Relaxed point defects in La5PdSe4 (I4/mmm)

Each is one defect in a periodic cell, named by the atoms that it adds and removes. Nearby atoms may have rearranged, and its site needn't be the most stable one. Unless it was free, the lattice is the bulk crystal's, which may come from another functional.

One Se vacancy (La25Pd5Se19), relaxed in r2SCAN+rVV10:
49
Lattice="8.5918 4.2959 0 4.2959 -8.5918 0 19.3315 -10.7397 -15.2122" pbc="T T T"
Pd 25.753 -17.2 -15.205
La 27.902 -15.055 -15.205
La 23.625 -15.029 -15.207
Pd 21.464 -12.865 -15.192
Pd 25.775 -12.886 -15.205
Pd 30.091 -12.913 -15.194
La 27.938 -10.752 -15.2
La 23.633 -10.72 -15.204
Pd 25.804 -8.569 -15.195
La 21.479 -12.857 -12.212
La 25.776 -12.888 -12.175
La 17.187 -8.626 -12.216
La 21.451 -8.593 -12.204
La 25.807 -8.591 -12.218
Se 19.364 -15.045 -12.133
Se 23.597 -15.027 -12.135
Se 23.637 -10.709 -12.135
Se 23.621 -6.475 -12.134
Se 17.188 -12.893 -9.17
Se 12.889 -8.592 -9.151
Se 17.181 -8.594 -9.168
Se 21.479 -8.586 -9.163
Se 17.19 -4.294 -9.165
La 15.042 -10.748 -9.109
La 19.331 -10.739 -9.131
La 23.623 -10.732 -9.11
La 15.046 -6.44 -9.109
La 19.324 -6.449 -9.11
La 12.884 -8.591 -6.097
La 17.186 -8.592 -6.115
Se 10.736 -6.445 -6.051
Se 15.031 -6.446 -6.052
Se 19.329 -6.443 -6.052
La 8.588 -4.299 -6.111
La 12.885 -4.293 -6.118
La 17.177 -4.296 -6.113
Se 15.032 -2.149 -6.092
Se 15.031 -10.738 -6.05
Se 8.593 -8.591 -3.064
La 6.442 -6.443 -3.059
Se 8.59 -4.298 -3.063
Se 12.888 -4.296 -3.073
Se 8.592 -0.002 -3.053
Se 12.884 0.002 -3.066
La 10.742 -6.443 -3.02
La 15.034 -6.443 -3.02
La 10.738 -2.152 -3.019
La 6.444 -2.148 -3.021
La 4.307 -8.582 -0.005
